Relaxed structures: P63/mmc Sm(0001) on I41/amd Mo2N(001)

5 cells of Sm(0001) on 3 of Mo2N(001), with [1-100] along [110]; the film is strained by −0.6% and −4.3% in the plane and +1.6% along its normal. The learned potential PET-MAD placed the film on the substrate, for up to three pairs of terminations. DFT then relaxed up to 6 Å on each side of the interface, with the rest of the substrate held and the rest of the film rigid, and the same atoms of each slab alone.

The interface (Mo36N18Sm20), relaxed in r2SCAN+rVV10:
74
Lattice="4.2552 4.2552 0 -8.5105 4.2552 0 0 0 34.56" pbc="T T F"
N -0.026 2.052 6.597
N -4.282 6.308 6.597
N -0.026 6.308 6.597
Mo -2.152 2.256 6.892
Mo 2.103 2.256 6.892
Mo -4.269 4.224 6.94
Mo -0.014 4.224 6.94
Mo -2.152 6.512 6.892
Mo -4.269 8.479 6.94
Mo -6.406 4.263 8.649
Mo -2.151 4.263 8.649
Mo 2.104 4.263 8.649
Mo -0.03 2.08 8.767
Mo -4.285 6.335 8.767
Mo -0.03 6.335 8.767
N -2.166 2.107 8.889
N 2.089 2.107 8.889
N -2.166 6.362 8.889
Mo -0.034 0.022 10.694
Mo -4.289 4.278 10.694
Mo -0.034 4.278 10.694
N -6.433 4.256 10.775
N -2.178 4.256 10.775
N 2.077 4.256 10.775
Mo -2.111 2.131 10.959
Mo -6.366 6.386 10.959
Mo -2.11 6.386 10.959
Mo -0.002 2.127 12.575
Mo -4.268 6.384 12.591
Mo -0.022 6.386 12.576
N -8.493 4.253 12.811
N -4.244 4.258 12.809
N 0.015 4.256 12.797
Mo 2.142 4.24 12.873
Mo -6.374 4.25 12.876
Mo -2.118 4.261 12.877
N 0.013 2.126 14.631
N -0.004 6.383 14.631
N -4.253 6.383 14.669
Mo -2.127 2.134 14.754
Mo 2.133 2.148 14.808
Mo -2.131 6.376 14.8
Mo -4.237 4.262 14.946
Mo 0.018 4.254 14.917
Mo -4.245 8.503 14.948
Mo -2.154 4.25 16.647
Mo 2.18 4.272 16.648
Mo -0.013 2.091 16.707
Mo -4.212 2.16 16.706
Mo -6.375 4.257 16.748
Mo -4.238 6.384 16.792
N -2.114 2.132 16.858
N 2.123 2.153 16.915
N -2.093 6.367 16.905
Sm 1.475 2.823 19.249
Sm -2.112 2.172 19.257
Sm -4.551 4.475 19.253
Sm -1.539 5.721 19.254
Sm -3.973 8.289 19.251
Sm -6.086 3.362 22.348
Sm 0.71 5.015 22.31
Sm -5.193 6.717 22.31
Sm -0.122 1.637 22.39
Sm -2.664 4.171 22.421
Sm -2.103 2.184 25.28
Sm 1.301 3.035 25.28
Sm -4.656 4.737 25.28
Sm -1.252 5.588 25.28
Sm -3.805 8.141 25.28
Sm -4.05 2.789 28.112
Sm -0.646 3.64 28.112
Sm 2.758 4.491 28.112
Sm -6.603 5.342 28.112
Sm -3.199 6.193 28.112

The strained slab of P63/mmc Sm(0001) alone (Sm20), relaxed in r2SCAN+rVV10:
20
Lattice="4.2552 4.2552 0 -8.5105 4.2552 0 0 0 21.6" pbc="T T F"
Sm -2.093 2.161 6.445
Sm 1.311 3.011 6.443
Sm -4.645 4.714 6.447
Sm -1.243 5.564 6.443
Sm -3.795 8.119 6.445
Sm -0.126 1.575 9.264
Sm -6.084 3.276 9.262
Sm -2.679 4.127 9.265
Sm 0.725 4.979 9.263
Sm -5.233 6.681 9.263
Sm -2.093 2.167 12.264
Sm 1.311 3.018 12.264
Sm -4.646 4.72 12.264
Sm -1.242 5.571 12.264
Sm -3.795 8.124 12.264
Sm -4.04 2.772 15.096
Sm -0.636 3.623 15.096
Sm 2.768 4.474 15.096
Sm -6.593 5.325 15.096
Sm -3.189 6.176 15.096
